Relaxed structures from a DFT study of these cases:
- an O vacancy with added H near the interface of nitrided SiO2 on the polar faces of 4H-SiC
- an O vacancy near the interface of nitrided SiO2 on the polar faces of 4H-SiC

They can include metastable forms and reference structures, such as a clean host or a free molecule. Learned potentials proposed many of the starting structures, and made any amorphous part.

A periodic cell (C83H4N13O62Si122, charge -1), relaxed in r2SCAN:
284
Lattice="11.0972 0 0 -0.4268 11.089 0 -0.4669 -0.38 26.8402" pbc="T T T"
C 7.973 0.686 0.544
C 2.012 2.05 0.713
C 3.263 7.276 0.701
C 0.181 7.938 0.68
C 10.113 2.928 0.799
C 6.321 6.502 0.753
N 4.992 1.37 0.925
C 1.201 5.05 0.867
N 8.359 8.778 0.89
N 5.39 9.559 0.87
N 2.435 10.243 0.948
N 10.53 10.962 0.903
N 7.08 3.599 0.976
N 4.179 4.277 0.978
N 9.233 5.813 1.01
Si 9.713 1.126 1.308
Si 6.67 1.892 1.345
Si 5.01 7.842 1.273
Si 1.974 8.542 1.329
Si 10.03 9.28 1.296
Si 7.089 9.999 1.254
Si 1.563 0.318 1.361
Si 3.743 2.58 1.359
Si 0.748 3.323 1.422
Si 8.763 4.126 1.429
Si 5.828 4.769 1.439
Si 2.928 5.506 1.431
Si 8.032 7.066 1.397
Si 4.125 10.75 1.361
Si -0.174 6.241 1.462
C 9.671 1.127 3.216
C 6.698 1.85 3.241
C 4.98 7.767 3.196
C 1.977 8.492 3.23
C 10.112 9.234 3.212
C 7.116 10.022 3.187
C 1.565 0.373 3.252
C 3.7 2.585 3.259
C 0.733 3.328 3.292
C 8.819 4.082 3.3
C 5.843 4.821 3.306
C 2.869 5.557 3.299
C -0.133 6.282 3.316
C 7.966 7.051 3.277
C 4.129 10.728 3.25
Si 8.825 10.482 3.847
Si 6.265 0.135 3.878
Si 3.275 0.864 3.892
Si 0.287 1.6 3.885
Si 8.395 2.348 3.889
Si 5.415 3.083 3.898
Si 2.441 3.823 3.913
Si 10.535 4.556 3.921
Si 7.545 5.323 3.921
Si 4.571 6.058 3.905
Si 1.577 6.782 3.908
Si 9.677 7.533 3.904
Si 6.686 8.292 3.858
Si 3.697 9 3.862
Si 0.708 9.734 3.874
C 6.267 0.136 5.781
C 3.281 0.872 5.787
C 0.291 1.606 5.778
C 8.403 2.35 5.784
C 5.423 3.091 5.789
C 2.438 3.833 5.797
C 10.539 4.568 5.801
C 7.548 5.323 5.803
C 4.571 6.062 5.794
C 1.578 6.789 5.799
C 9.678 7.535 5.792
C 6.685 8.281 5.77
C 3.701 9.002 5.772
C 0.717 9.735 5.774
C 8.827 10.479 5.755
Si 1.572 0.37 6.399
Si 9.681 1.109 6.394
Si 6.698 1.859 6.416
Si 3.719 2.6 6.412
Si 0.727 3.335 6.408
Si 8.825 4.084 6.408
Si 5.843 4.823 6.422
Si 2.867 5.562 6.416
Si -0.137 6.303 6.411
Si 7.97 7.049 6.419
Si 4.986 7.783 6.418
Si 1.998 8.512 6.422
Si 10.108 9.257 6.411
Si 7.12 9.997 6.405
Si 4.133 10.728 6.411
C 1.578 0.369 8.279
C 9.684 1.108 8.273
C 6.701 1.866 8.305
C 3.727 2.608 8.29
C 0.73 3.342 8.288
C 8.822 4.093 8.281
C 5.842 4.826 8.311
C 2.872 5.566 8.295
C -0.139 6.313 8.288
C 7.976 7.049 8.312
C 4.987 7.781 8.31
C 2 8.515 8.321
C 10.112 9.263 8.306
C 7.122 9.998 8.3
C 4.134 10.731 8.308
Si -0.122 -0.102 8.937
Si 7.981 0.633 8.936
Si 4.992 1.372 8.939
Si 2.028 2.085 8.889
Si 10.089 2.842 8.869
Si 7.126 3.597 8.938
Si 1.158 5.101 8.895
Si 9.263 5.811 8.938
Si 6.268 6.551 8.949
Si 8.406 8.776 8.945
Si 5.416 9.5 8.948
Si 4.139 4.333 8.953
Si 3.283 7.284 8.96
Si 0.286 8.027 8.956
Si 2.425 10.241 8.955
C 2.04 2.079 10.748
C 10.085 2.844 10.716
C -0.112 -0.091 10.841
C 7.986 0.641 10.832
C 4.99 1.378 10.831
C 7.137 3.606 10.831
C 1.162 5.118 10.755
C 9.271 5.812 10.841
C 6.275 6.554 10.845
C 8.411 8.787 10.839
C 5.412 9.494 10.847
C 4.145 4.34 10.862
C 3.277 7.281 10.865
C 0.276 8.027 10.864
C 2.422 10.241 10.864
Si 0.73 3.346 11.159
Si 9.708 1.152 11.441
Si 6.697 1.881 11.445
Si 8.866 4.074 11.441
Si 1.588 0.406 11.505
Si 3.701 2.611 11.466
Si 5.868 4.832 11.492
Si 2.84 5.553 11.502
Si -0.12 6.289 11.508
Si 7.99 7.057 11.456
Si 4.985 7.761 11.5
Si 1.981 8.508 11.494
Si 10.114 9.288 11.49
Si 7.117 10.008 11.466
Si 4.141 10.74 11.465
C 0.735 3.345 12.883
C 9.726 1.183 13.336
C 6.685 1.894 13.311
C 8.908 4.061 13.348
C 8.003 7.072 13.322
C 4.143 10.733 13.349
C 3.686 2.624 13.371
C 5.914 4.845 13.407
C 2.821 5.523 13.437
C 4.968 7.737 13.417
C 1.965 8.509 13.37
C 10.107 9.324 13.398
C 7.109 10.021 13.353
C 1.592 0.434 13.486
C -0.121 6.271 13.466
Si 0.359 1.854 13.905
Si 8.408 2.375 13.922
Si 2.212 3.753 13.9
Si -0.371 4.4 13.915
Si 3.683 9.005 13.922
Si 6.259 0.175 13.966
Si 3.334 0.9 14.009
Si 5.421 3.136 13.992
Si 7.686 5.342 13.952
Si 9.68 7.595 14
Si 6.698 8.274 13.988
Si 8.803 10.569 13.96
Si 4.551 5.976 14.061
Si 1.577 6.768 14.123
Si 0.712 9.768 14.077
C 0.733 3.31 15.205
O 8.061 5.439 15.545
H 6.706 8.267 15.468
O 3.492 9.005 15.535
O 3.637 0.971 15.633
O 8.39 2.226 15.557
O 8.553 10.773 15.591
N 6.311 0.433 15.714
N 5.359 3.102 15.742
O 4.538 5.688 15.692
N 9.529 7.784 15.712
N 0.726 9.495 15.817
N 1.666 6.882 15.887
Si 7.936 0.798 16.216
Si 5.048 1.475 16.31
H 0.716 3.29 16.293
Si 2.139 8.533 16.311
Si 9.05 6.313 16.5
Si 5.015 4.499 16.718
Si -0.605 8.807 16.729
O 10.454 5.496 16.761
Si 0.675 6.337 17.264
O 6.18 5.124 17.627
O 7.982 0.975 17.788
O 3.93 3.961 17.829
O 8.231 6.733 17.784
O 0.131 7.788 17.761
O 2.65 8.687 17.81
O 9.72 9.709 17.837
O 4.881 1.536 17.923
O 1.444 5.725 18.541
Si 6.898 6.247 18.548
O 5.984 7.594 18.641
O 0.449 0.579 18.721
Si 4.015 2.642 18.777
O 2.514 2.112 19.031
O 6.335 10.246 19.216
Si 10.112 10.483 19.2
Si 7.756 0.426 19.288
Si 2.685 9.041 19.371
O 2.275 10.586 19.543
Si 1.778 0.818 19.611
Si 5.739 8.805 19.671
O 9.199 -0.018 19.83
O 9.974 6.039 19.909
O 4.178 8.975 19.925
O 7.275 5.619 19.959
Si 1.863 6.285 20.036
H 3.274 5.864 20.134
O 1.813 7.919 20.13
O 7.332 1.659 20.223
O 4.668 2.849 20.23
O -0.274 9.796 20.52
Si 8.785 5.429 20.666
O 8.865 3.779 20.915
O 6.366 8.373 21.089
O 1.334 0.937 21.18
Si 7.884 2.64 21.417
O 1.163 5.715 21.387
Si 5.092 2.585 21.765
Si 0.235 10.669 21.81
O 6.518 3.28 22.044
O 5.316 1.013 22.128
O 8.492 6.019 22.189
O 7.641 10.345 22.165
Si 6.639 9.127 22.472
O 8.634 1.748 22.56
O 3.917 3.1 22.741
O 10.549 -0.048 22.792
O 1.33 9.939 22.763
Si 8.997 0.249 23.02
Si 1.24 5.78 22.978
O 5.308 9.747 23.158
Si 7.69 6.521 23.445
Si 5.279 0.164 23.499
O 1.759 4.359 23.547
O 2.328 6.885 23.459
O 7.301 8.087 23.469
O 6.32 5.667 23.662
O -0.135 6.134 23.737
O 3.758 0.156 23.982
Si 3.123 3.659 24.018
Si 2.031 10.332 24.172
O 8.662 -0.056 24.601
O 6.177 0.79 24.721
O 4.128 4.678 24.778
Si 5.247 5.842 24.831
O 8.571 6.447 24.797
O 4.548 7.31 24.756
Si 2.945 7.49 24.807
O 2.486 9.011 24.962
O 1.486 0.11 25.125
O 2.613 2.523 25.06
Si 10.076 6.028 25.078
O -0.081 2.123 25.21
O 8.256 2.328 25.351
Si 7.613 0.814 25.49
O 9.98 4.444 25.473
Si 1.402 1.632 25.67
Si 9.714 2.889 25.813
O 2.474 6.666 26.138
O -0.349 7.133 26.115
O 6.09 5.811 26.211
H 0.778 4.681 26.617

A periodic cell (C83H4N13O62Si122, charge -1), relaxed in r2SCAN:
284
Lattice="11.0972 0 0 -0.4268 11.089 0 -0.4669 -0.38 26.8402" pbc="T T T"
C 8.003 0.714 0.557
C 2.044 2.073 0.733
C 3.299 7.289 0.686
C 0.216 7.956 0.681
C 10.149 2.95 0.804
C 6.354 6.52 0.754
N 5.018 1.383 0.933
C 1.227 5.065 0.866
N 8.386 8.793 0.889
N 5.419 9.573 0.869
N 2.464 10.257 0.949
N 10.557 10.979 0.903
N 7.109 3.613 0.974
N 4.206 4.289 0.979
N 9.259 5.832 1.01
Si 9.743 1.145 1.312
Si 5.039 7.858 1.274
Si 2.006 8.556 1.323
Si 10.058 9.297 1.295
Si 7.117 10.018 1.254
Si 1.591 0.333 1.362
Si 6.695 1.908 1.354
Si 3.772 2.594 1.371
Si 0.779 3.34 1.434
Si 8.791 4.141 1.431
Si 5.855 4.782 1.436
Si 2.957 5.52 1.427
Si 8.059 7.083 1.404
Si 4.152 10.764 1.363
Si -0.147 6.257 1.461
C 9.696 1.139 3.217
C 6.721 1.861 3.246
C 5.005 7.776 3.194
C 2.003 8.499 3.224
C 10.136 9.243 3.209
C 7.14 10.033 3.186
C 1.589 0.382 3.252
C 3.726 2.595 3.266
C 0.758 3.339 3.299
C 8.842 4.092 3.299
C 5.867 4.831 3.303
C 2.893 5.566 3.295
C -0.109 6.291 3.314
C 7.99 7.061 3.279
C 4.154 10.736 3.251
Si 8.848 10.491 3.845
Si 6.288 0.144 3.879
Si 3.299 0.872 3.893
Si 0.311 1.608 3.887
Si 8.418 2.357 3.891
Si 5.438 3.093 3.902
Si 2.465 3.832 3.916
Si 10.558 4.565 3.923
Si 7.568 5.332 3.921
Si 4.594 6.066 3.903
Si 1.601 6.789 3.905
Si 9.701 7.542 3.903
Si 6.709 8.302 3.858
Si 3.721 9.008 3.86
Si 0.733 9.741 3.871
C 6.285 0.139 5.78
C 3.299 0.873 5.786
C 0.309 1.607 5.778
C 8.421 2.352 5.784
C 5.441 3.094 5.79
C 2.457 3.834 5.798
C 10.557 4.57 5.801
C 7.566 5.325 5.801
C 4.589 6.063 5.791
C 1.596 6.791 5.795
C 9.697 7.538 5.789
C 6.704 8.284 5.766
C 3.72 9.004 5.768
C 0.736 9.736 5.769
C 8.845 10.481 5.752
Si 1.59 0.37 6.397
Si 9.698 1.111 6.394
Si 6.715 1.86 6.417
Si 3.736 2.599 6.412
Si 0.744 3.335 6.408
Si 8.841 4.085 6.407
Si 5.861 4.824 6.421
Si 2.885 5.562 6.413
Si -0.12 6.304 6.408
Si 7.987 7.051 6.415
Si 5.004 7.784 6.413
Si 2.017 8.513 6.418
Si 10.126 9.259 6.407
Si 7.137 9.999 6.404
Si 4.15 10.729 6.41
C 1.591 0.364 8.276
C 9.696 1.104 8.272
C 6.713 1.861 8.305
C 3.74 2.601 8.289
C 0.742 3.335 8.287
C 8.833 4.087 8.278
C 5.855 4.819 8.307
C 2.884 5.559 8.289
C -0.127 6.307 8.283
C 7.988 7.044 8.306
C 5.001 7.775 8.303
C 2.014 8.509 8.313
C 10.126 9.26 8.299
C 7.134 9.994 8.296
C 4.147 10.725 8.305
Si -0.11 -0.106 8.933
Si 7.992 0.628 8.935
Si 5.004 1.363 8.941
Si 2.04 2.078 8.889
Si 10.098 2.838 8.87
Si 7.137 3.591 8.94
Si 4.151 4.324 8.948
Si 1.169 5.093 8.89
Si 9.273 5.803 8.932
Si 6.28 6.543 8.943
Si 3.296 7.275 8.95
Si 0.298 8.02 8.947
Si 8.419 8.771 8.937
Si 5.427 9.492 8.943
Si 2.437 10.234 8.951
C 2.048 2.067 10.748
C 10.087 2.836 10.719
C 1.167 5.103 10.749
C -0.105 -0.098 10.833
C 7.991 0.631 10.83
C 4.997 1.361 10.835
C 7.141 3.593 10.834
C 9.273 5.798 10.831
C 6.282 6.538 10.835
C 3.288 7.262 10.849
C 0.284 8.014 10.849
C 8.419 8.777 10.827
C 5.418 9.478 10.839
C 4.152 4.323 10.853
C 2.429 10.225 10.859
Si 0.735 3.332 11.159
Si 9.713 1.142 11.44
Si 7.995 7.046 11.44
Si 1.594 0.391 11.502
Si 6.702 1.868 11.454
Si 3.709 2.597 11.469
Si 8.866 4.064 11.452
Si 5.868 4.816 11.488
Si 2.849 5.535 11.489
Si -0.122 6.274 11.489
Si 4.993 7.742 11.489
Si 1.994 8.486 11.476
Si 10.124 9.277 11.474
Si 7.122 9.996 11.456
Si 4.146 10.718 11.467
C 0.731 3.326 12.883
C 9.726 1.17 13.332
C 6.684 1.879 13.321
C 8.001 7.059 13.3
C 1.981 8.465 13.345
C 7.11 10.004 13.335
C 3.691 2.605 13.376
C 8.895 4.052 13.377
C 5.902 4.824 13.401
C 2.824 5.494 13.419
C -0.139 6.249 13.433
C 4.976 7.707 13.4
C 10.121 9.31 13.372
C 4.143 10.698 13.355
C 1.596 0.409 13.481
Si 0.359 1.832 13.904
Si 8.405 2.353 13.943
Si 2.213 3.731 13.896
Si -0.379 4.382 13.913
Si 7.653 5.34 13.945
Si 3.692 8.96 13.921
Si 8.808 10.547 13.939
Si 6.259 0.154 13.969
Si 3.336 0.876 14.004
Si 5.423 3.121 14.017
Si 9.675 7.592 13.974
Si 6.699 8.261 13.968
Si 0.742 9.721 14.049
Si 4.547 5.951 14.064
Si 1.552 6.712 14.071
C 0.734 3.3 15.204
H 6.695 8.261 15.447
O 3.522 8.855 15.54
O 3.638 0.949 15.619
O 8.393 2.183 15.575
O 7.891 5.517 15.557
O 8.543 10.729 15.556
N 6.305 0.409 15.711
O 4.526 5.656 15.7
N 9.489 7.834 15.675
N 5.365 3.095 15.78
N 1.583 6.733 15.836
N 0.804 9.367 15.755
Si 7.942 0.74 16.221
Si 5.04 1.446 16.32
H 0.721 3.274 16.293
Si 2.155 8.356 16.268
Si 8.898 6.417 16.469
O 10.241 5.484 16.725
Si -0.569 8.838 16.686
Si 4.986 4.489 16.77
Si 0.54 6.248 17.168
O 6.069 5.214 17.747
O 8.057 6.92 17.737
O -0.02 7.685 17.713
O 10.005 9.944 17.692
O 7.993 0.832 17.786
O 2.587 8.238 17.789
O 4.805 1.47 17.918
O 3.905 3.903 17.864
O 1.099 5.596 18.566
Si 6.76 6.424 18.578
Si 3.926 2.546 18.787
O 5.725 7.648 18.85
O 1.138 10.097 18.936
O 2.434 2.046 19.059
O -0.008 1.017 19.168
Si 2.154 8.898 19.209
O 6.102 10.292 19.244
Si -0.651 10.461 19.226
Si 7.859 0.167 19.262
O 8.757 10.488 19.64
Si 5.285 8.975 19.722
O 3.673 9.225 19.792
O 7.42 5.85 19.941
Si 1.106 1.848 19.977
Si 0.661 6.296 20.01
O 10.12 6.137 20.086
O 1.426 7.72 20.095
O 7.594 1.494 20.176
O 4.64 2.718 20.227
H 0.606 3.176 20.329
O 8.909 3.8 20.73
Si 8.79 5.427 20.702
O -0.358 9.857 20.787
O 5.782 8.652 21.228
Si 7.99 2.578 21.293
O 1.403 1.023 21.374
O 1.167 5.575 21.386
Si 5.164 2.526 21.735
O 6.606 3.255 21.841
Si 0.257 10.757 21.944
O 7.637 10.386 22.138
O 5.436 0.989 22.207
O 8.611 5.916 22.228
O 8.732 1.804 22.52
Si 6.558 9.237 22.495
O 4.057 3.09 22.768
O 1.366 9.986 22.856
O 10.576 0.027 22.971
Si 9.002 0.279 23.019
Si 1.315 5.748 22.977
O 7.341 8.051 23.205
Si 7.749 6.529 23.421
O 2.367 6.895 23.428
O 1.879 4.347 23.533
O 5.477 9.857 23.53
Si 5.331 0.263 23.651
O 6.421 5.634 23.676
O -0.061 6.107 23.739
O 3.789 0.222 24.044
Si 3.229 3.636 24.031
Si 2.088 10.362 24.239
O 8.556 -0.019 24.577
O 4.608 7.288 24.68
O 4.223 4.657 24.801
Si 5.321 5.836 24.826
O 8.653 6.577 24.753
Si 3.008 7.493 24.777
O 6.139 1.025 24.852
O 2.583 9.02 24.975
O 2.683 2.528 25.081
Si 10.131 6.069 25.073
O 1.539 0.121 25.209
O -0.008 2.193 25.223
O 8.32 2.376 25.351
Si 7.615 0.898 25.524
O 9.979 4.495 25.474
Si 1.456 1.661 25.698
Si 9.77 2.93 25.823
O 2.549 6.666 26.114
O -0.288 7.158 26.112
O 6.156 5.863 26.209
H 0.804 4.689 26.616

A periodic cell (C83H4N13O62Si122, net moment 1 μB), relaxed in r2SCAN:
284
Lattice="11.0972 0 0 -0.4268 11.089 0 -0.4669 -0.38 26.8402" pbc="T T T"
C 7.987 0.703 0.543
C 2.028 2.061 0.715
C 3.289 7.29 0.694
C 0.21 7.95 0.687
C 10.131 2.942 0.796
C 6.343 6.517 0.757
N 5.007 1.379 0.924
C 1.217 5.06 0.864
N 8.377 8.787 0.888
N 5.407 9.567 0.867
N 2.451 10.251 0.942
N 10.545 10.972 0.898
N 7.096 3.609 0.971
N 4.195 4.286 0.973
N 9.252 5.826 1.007
Si 9.73 1.137 1.308
Si 5.029 7.854 1.281
Si 1.996 8.552 1.332
Si 10.048 9.29 1.296
Si 7.106 10.009 1.254
Si 1.578 0.326 1.361
Si 6.682 1.904 1.351
Si 3.759 2.59 1.363
Si 0.765 3.334 1.425
Si 8.778 4.137 1.431
Si 5.844 4.778 1.436
Si 2.946 5.516 1.426
Si 8.051 7.078 1.405
Si 4.141 10.759 1.362
Si -0.156 6.251 1.466
C 9.685 1.135 3.213
C 6.712 1.857 3.242
C 4.996 7.774 3.198
C 1.995 8.498 3.229
C 10.128 9.24 3.21
C 7.131 10.03 3.185
C 4.144 10.734 3.249
C 1.58 0.379 3.25
C 3.715 2.592 3.259
C 0.747 3.335 3.292
C 8.833 4.089 3.299
C 5.858 4.829 3.302
C 2.884 5.565 3.294
C -0.117 6.288 3.317
C 7.983 7.058 3.28
Si 8.839 10.488 3.845
Si 6.279 0.141 3.878
Si 3.289 0.87 3.892
Si 0.302 1.606 3.885
Si 8.409 2.354 3.889
Si 5.428 3.09 3.899
Si 2.455 3.83 3.913
Si 10.549 4.562 3.922
Si 7.559 5.33 3.922
Si 4.585 6.064 3.905
Si 1.593 6.787 3.908
Si 9.692 7.54 3.906
Si 6.701 8.299 3.86
Si 3.712 9.007 3.864
Si 0.724 9.739 3.873
C 6.278 0.138 5.78
C 3.292 0.874 5.786
C 0.302 1.608 5.777
C 8.414 2.352 5.783
C 5.434 3.094 5.788
C 2.45 3.835 5.797
C 10.551 4.57 5.802
C 7.56 5.325 5.803
C 4.582 6.064 5.793
C 1.59 6.791 5.798
C 9.691 7.538 5.792
C 6.697 8.283 5.769
C 3.713 9.004 5.772
C 0.729 9.737 5.772
C 8.838 10.481 5.753
Si 1.584 0.371 6.397
Si 9.692 1.111 6.393
Si 6.709 1.86 6.415
Si 3.73 2.601 6.41
Si 0.738 3.336 6.407
Si 8.835 4.085 6.406
Si 5.854 4.824 6.42
Si 2.878 5.564 6.414
Si -0.126 6.305 6.41
Si 7.981 7.051 6.417
Si 4.997 7.785 6.416
Si 2.01 8.514 6.42
Si 10.12 9.259 6.409
Si 7.131 9.999 6.404
Si 4.144 10.73 6.411
C 1.587 0.366 8.279
C 9.692 1.106 8.273
C 6.709 1.863 8.306
C 3.735 2.604 8.29
C 0.739 3.338 8.289
C 8.83 4.09 8.279
C 5.85 4.823 8.31
C 2.88 5.563 8.294
C -0.13 6.31 8.287
C 7.984 7.046 8.311
C 4.995 7.779 8.309
C 2.008 8.513 8.32
C 10.121 9.262 8.305
C 7.13 9.996 8.3
C 4.142 10.728 8.309
Si -0.114 -0.104 8.934
Si 7.989 0.63 8.934
Si 5 1.368 8.939
Si 2.037 2.08 8.888
Si 10.096 2.839 8.868
Si 7.133 3.594 8.936
Si 4.147 4.328 8.948
Si 1.166 5.096 8.891
Si 9.27 5.806 8.932
Si 6.275 6.548 8.944
Si 8.415 8.774 8.94
Si 5.423 9.497 8.946
Si 3.29 7.281 8.956
Si 0.294 8.024 8.951
Si 2.432 10.237 8.954
C 10.089 2.838 10.718
C -0.106 -0.095 10.841
C 7.991 0.635 10.832
C 4.995 1.368 10.835
C 2.047 2.071 10.751
C 7.141 3.599 10.832
C 1.167 5.108 10.754
C 9.274 5.803 10.836
C 6.278 6.547 10.841
C 8.417 8.781 10.835
C 5.417 9.486 10.848
C 4.149 4.33 10.858
C 3.282 7.273 10.864
C 0.282 8.02 10.861
C 2.426 10.231 10.867
Si 0.735 3.336 11.157
Si 9.712 1.146 11.44
Si 6.702 1.875 11.445
Si 8.868 4.066 11.441
Si 7.992 7.05 11.441
Si 1.592 0.397 11.505
Si 3.707 2.602 11.466
Si 5.868 4.824 11.482
Si 2.847 5.543 11.493
Si -0.119 6.279 11.492
Si 4.989 7.754 11.496
Si 1.987 8.498 11.491
Si 10.121 9.283 11.48
Si 7.122 10.001 11.458
Si 4.143 10.728 11.466
C 0.737 3.33 12.882
C 9.728 1.173 13.34
C 6.687 1.886 13.315
C 8.001 7.061 13.307
C 7.113 10.011 13.347
C 3.691 2.613 13.377
C 8.903 4.053 13.363
C 5.907 4.834 13.398
C 2.828 5.505 13.433
C -0.126 6.255 13.448
C 4.971 7.725 13.419
C 1.97 8.488 13.377
C 10.116 9.315 13.392
C 4.139 10.714 13.358
C 1.595 0.419 13.499
Si 0.361 1.841 13.907
Si 8.409 2.361 13.932
Si 2.216 3.738 13.897
Si -0.372 4.385 13.908
Si 7.664 5.334 13.931
Si 3.687 8.986 13.935
Si 6.258 0.162 13.952
Si 3.337 0.89 14.014
Si 5.425 3.13 13.995
Si 9.679 7.586 13.964
Si 6.701 8.266 13.978
Si 8.807 10.556 13.951
Si 4.554 5.966 14.06
Si 1.569 6.734 14.088
Si 0.721 9.746 14.078
C 0.738 3.303 15.204
O 7.952 5.458 15.547
H 6.713 8.26 15.459
O 3.642 0.971 15.64
O 8.392 2.194 15.573
O 3.492 8.945 15.56
O 8.558 10.741 15.588
N 6.304 0.412 15.698
O 4.555 5.685 15.703
N 9.508 7.782 15.677
N 5.379 3.107 15.758
N 0.742 9.432 15.828
N 1.634 6.797 15.868
Si 7.927 0.756 16.201
Si 5.061 1.468 16.301
H 0.722 3.278 16.293
Si 2.139 8.438 16.301
Si 8.987 6.327 16.44
Si 5.014 4.499 16.738
O 10.357 5.45 16.711
Si -0.618 8.782 16.708
Si 0.613 6.26 17.185
O 6.126 5.173 17.721
O 0.033 7.689 17.733
O 7.921 0.869 17.78
O 3.915 3.935 17.834
O 8.222 6.781 17.761
O 2.603 8.409 17.828
O 9.764 9.697 17.836
O 4.91 1.522 17.918
Si 6.873 6.355 18.529
O 1.163 5.657 18.612
O 5.947 7.677 18.693
O 0.27 0.662 18.843
Si 3.993 2.593 18.755
O 2.511 1.989 18.961
Si 10.005 10.474 19.228
Si 7.616 0.384 19.281
O 6.021 10.342 19.325
Si 2.466 8.853 19.36
O 2.063 10.418 19.351
Si 1.721 0.739 19.567
Si 5.53 8.839 19.745
O 8.995 -0.248 19.799
O 7.433 5.823 19.942
Si 0.685 6.375 20.029
O 3.941 8.784 20.006
O 7.399 1.733 20.14
O 10.144 6.211 20.12
O 1.428 7.838 20.097
O 4.614 2.81 20.223
O -0.38 9.809 20.565
Si 8.803 5.521 20.753
O 8.912 3.892 20.855
O 6.225 8.447 21.145
O 1.438 0.851 21.174
Si 7.905 2.71 21.34
O 1.2 5.654 21.393
Si 5.118 2.618 21.742
Si 0.21 10.671 21.832
O 6.537 3.389 21.903
O 5.433 1.075 22.152
H 0.035 3.018 22.211
O 8.577 6.134 22.222
O 7.594 10.422 22.161
O 8.633 1.836 22.499
Si 6.602 9.204 22.505
O 10.523 0.056 22.768
O 3.977 3.122 22.755
O 1.254 9.899 22.805
Si 8.966 0.329 23
Si 1.297 5.792 22.997
O 5.306 9.81 23.251
O 2.347 6.938 23.438
Si 5.276 0.239 23.531
Si 7.732 6.608 23.493
O 7.333 8.16 23.453
O 1.844 4.395 23.57
O 6.402 5.7 23.666
O -0.097 6.134 23.729
O 3.714 0.228 23.863
Si 3.191 3.665 24.047
Si 2.035 10.357 24.158
O 8.621 0.011 24.568
O 4.593 7.314 24.689
O 6.138 0.869 24.773
O 4.214 4.672 24.791
Si 5.304 5.861 24.83
O 8.638 6.536 24.809
Si 2.997 7.528 24.788
O 2.583 9.064 24.935
O 1.505 0.131 25.126
O 2.649 2.533 25.069
Si 10.129 6.053 25.092
O -0.053 2.158 25.208
O 8.269 2.368 25.346
Si 7.599 0.866 25.509
O 9.985 4.469 25.456
Si 1.424 1.652 25.68
Si 9.734 2.912 25.817
O 2.531 6.703 26.116
O -0.284 7.146 26.117
O 6.14 5.87 26.207
H 0.794 4.686 26.614
